Relaxed surfaces of CoTe3 (Pnnm)

Miller indices refer to the conventional cell with roughly a = 5.2 Å, b = 6.2 Å, c = 11.6 Å. A slab's termination, or an adsorbate's site, needn't be the most stable one. Unless it was free, the lattice is the bulk crystal's, which may come from another functional.

A (001) slab with CO2H added as an adsorbate (CCo8HO2Te24), relaxed in r2SCAN with the first 18 atoms held:
36
Lattice="6.3536 0 0 0 10.6261 0 0 0 25.8983" pbc="T T F"
Te 2.355 4.19 6.222
Te 3.999 6.436 6.222
Te 5.476 3.762 7.826
Te 0.878 6.864 7.826
Te 0.942 1.507 7.856
Te 5.411 9.119 7.856
Co 3.151 2.775 8.111
Co 3.203 7.851 8.111
Co 0 0 9.746
Co 0 5.313 9.73
Te 4.065 1.114 9.76
Te 2.289 9.512 9.76
Te 2.279 4.208 9.856
Te 4.075 6.419 9.856
Te 0.828 1.471 11.704
Te 5.525 3.842 11.694
Te 0.828 6.784 11.694
Te 5.525 9.155 11.704
Te 4.064 1.096 13.546
Te 2.297 9.523 13.596
Co 6.347 -0.001 13.662
Te 2.297 4.239 13.663
Co 6.337 5.33 13.657
Te 4.054 6.465 13.656
Co 3.21 2.545 15.289
Te 0.866 1.552 15.541
Te 5.417 3.786 15.52
Co 3.18 7.979 15.525
Te 0.849 6.835 15.578
Te 5.507 9.098 15.564
C 3.656 6.763 16.931
O 3.236 5.628 17.066
Te 3.967 1.139 17.194
Te 2.232 9.609 17.249
O 4.536 7.241 17.862
H 4.695 6.514 18.487

A (001) slab with CO2H added as an adsorbate (CCo8HO2Te24), relaxed in r2SCAN with the first 18 atoms held:
36
Lattice="6.3536 0 0 0 10.6261 0 0 0 25.8983" pbc="T T F"
Te 2.355 4.19 6.222
Te 3.999 6.436 6.222
Te 5.476 3.762 7.826
Te 0.878 6.864 7.826
Te 0.942 1.507 7.856
Te 5.411 9.119 7.856
Co 3.151 2.775 8.111
Co 3.203 7.851 8.111
Co 0 0 9.746
Co 0 5.313 9.73
Te 4.065 1.114 9.76
Te 2.289 9.512 9.76
Te 2.279 4.208 9.856
Te 4.075 6.419 9.856
Te 0.828 1.471 11.704
Te 5.525 3.842 11.694
Te 0.828 6.784 11.694
Te 5.525 9.155 11.704
Te 4.063 1.097 13.546
Te 2.301 4.245 13.645
Te 4.057 6.472 13.649
Te 2.301 9.527 13.604
Co 6.349 0 13.66
Co 6.341 5.332 13.657
Co 3.214 2.557 15.278
Te 0.865 1.569 15.527
Te 5.43 3.787 15.519
Co 3.187 7.966 15.544
Te 0.852 6.833 15.59
Te 5.511 9.086 15.565
O 3.295 5.519 16.876
C 3.645 6.682 16.918
Te 3.959 1.169 17.198
Te 2.258 9.62 17.276
O 4.385 7.045 17.995
H 4.538 7.999 17.968

A (001) slab with CO2H added as an adsorbate (CCo8HO2Te24), relaxed in r2SCAN with the first 18 atoms held:
36
Lattice="6.3536 0 0 0 10.6261 0 0 0 25.8983" pbc="T T F"
Te 2.355 4.19 6.222
Te 3.999 6.436 6.222
Te 5.476 3.762 7.826
Te 0.878 6.864 7.826
Te 0.942 1.507 7.856
Te 5.411 9.119 7.856
Co 3.151 2.775 8.111
Co 3.203 7.851 8.111
Co 0 0 9.746
Co 0 5.313 9.73
Te 4.065 1.114 9.76
Te 2.289 9.512 9.76
Te 2.279 4.208 9.856
Te 4.075 6.419 9.856
Te 0.828 1.471 11.704
Te 5.525 3.842 11.694
Te 0.828 6.784 11.694
Te 5.525 9.155 11.704
Te 4.055 6.424 13.525
Te 2.305 4.19 13.624
Co 6.348 5.312 13.633
Te 2.306 9.532 13.611
Co 0.003 0.01 13.702
Te 4.053 1.15 13.658
Co 3.16 8.003 15.324
Co 3.237 2.671 15.498
Te 0.879 6.852 15.467
Te 0.86 1.565 15.574
Te 5.533 3.827 15.6
Te 5.482 9.078 15.579
O 3.74 5.768 16.626
O 2.628 3.829 16.965
C 2.944 5.031 17.239
Te 2.396 9.448 17.237
Te 4.077 1.007 17.277
H 2.425 5.426 18.129

A (001) slab with CO2H added as an adsorbate (CCo8HO2Te24), relaxed in r2SCAN with the first 18 atoms held:
36
Lattice="6.3536 0 0 0 10.6261 0 0 0 25.8983" pbc="T T F"
Te 2.355 4.19 6.222
Te 3.999 6.436 6.222
Te 5.476 3.762 7.826
Te 0.878 6.864 7.826
Te 0.942 1.507 7.856
Te 5.411 9.119 7.856
Co 3.151 2.775 8.111
Co 3.203 7.851 8.111
Co 0 0 9.746
Co 0 5.313 9.73
Te 4.065 1.114 9.76
Te 2.289 9.512 9.76
Te 2.279 4.208 9.856
Te 4.075 6.419 9.856
Te 0.828 1.471 11.704
Te 5.525 3.842 11.694
Te 0.828 6.784 11.694
Te 5.525 9.155 11.704
Te 4.072 1.086 13.559
Co 6.32 5.341 13.641
Te 4.05 6.481 13.556
Te 2.302 9.494 13.643
Te 2.281 4.261 13.669
Co 0.005 10.618 13.69
Co 3.208 2.574 15.257
Te 5.393 3.821 15.521
Co 3.17 7.995 15.472
Te 0.873 1.573 15.554
Te 0.842 6.821 15.565
Te 5.51 9.107 15.599
O 3.86 6.655 16.697
Te 3.955 1.152 17.149
Te 2.301 9.56 17.302
C 3.437 6.444 17.896
H 3.998 5.636 18.401
O 2.527 7.016 18.484
